Relaxed point defects in In4SnSe2S6 (R3m)

Each is one defect in a periodic cell, named by the atoms that it adds and removes. Nearby atoms may have rearranged, and its site needn't be the most stable one. Unless it was free, the lattice is the bulk crystal's, which may come from another functional.

One interstitial Ag atom (AgIn16S24Se8Sn4), relaxed in r2SCAN+rVV10 with the lattice free:
53
Lattice="7.7061 4.4491 -6.2225 7.7061 -4.4491 6.2225 0 -8.8982 -6.2225" pbc="T T T"
In 7.688 -4.462 -10.212
Sn 3.854 -6.676 -9.176
Sn 11.56 -6.742 -9.159
Sn 7.65 0.031 -9.159
S 9.703 -7.757 -7.786
S 13.416 -7.757 -7.786
S 5.843 -1.07 -7.786
S 7.699 2.145 -7.786
S 11.56 -4.629 -7.72
S 9.479 -1.026 -7.72
Se 7.751 -4.426 -7.623
In 3.854 -8.783 -6.353
In 2.029 -5.623 -6.353
In 5.678 -5.623 -6.353
In 11.56 -8.74 -6.256
In 5.92 1.029 -6.256
In 9.744 -5.716 -6.192
In 13.375 -5.716 -6.192
In 7.631 -2.055 -6.192
In 9.446 1.089 -6.192
Se 3.854 -6.676 -4.729
S 7.675 -6.504 -4.712
S 5.913 -3.453 -4.712
S 9.476 -3.43 -4.727
Se 11.56 -6.706 -4.533
Se 7.681 0.012 -4.533
In 7.725 -8.911 -3.99
In 3.854 -2.206 -3.99
In 11.56 -2.227 -3.985
Sn 7.764 -4.419 -2.936
Ag 3.854 -6.676 -2.099
S 11.56 -8.992 -1.625
S 9.571 -5.519 -1.563
S 7.714 -2.304 -1.563
S 5.701 1.155 -1.625
S 5.934 -5.475 -1.497
Se 7.662 -8.875 -1.4
Se 3.854 -2.278 -1.4
Se 11.56 -2.227 -1.402
In 7.783 -6.504 0.031
In 5.967 -3.36 0.031
In 9.494 -3.42 -0.034
S 7.739 -10.953 1.51
S 5.937 -7.879 1.495
S 9.5 -7.902 1.51
S 3.854 -4.27 1.495
S 11.56 -4.256 1.496
S 2.092 -1.173 1.51
S 5.615 -1.173 1.51
S 9.803 -1.213 1.496
S 13.317 -1.213 1.496
Se 7.733 -4.437 1.69
S 9.712 -3.294 4.598
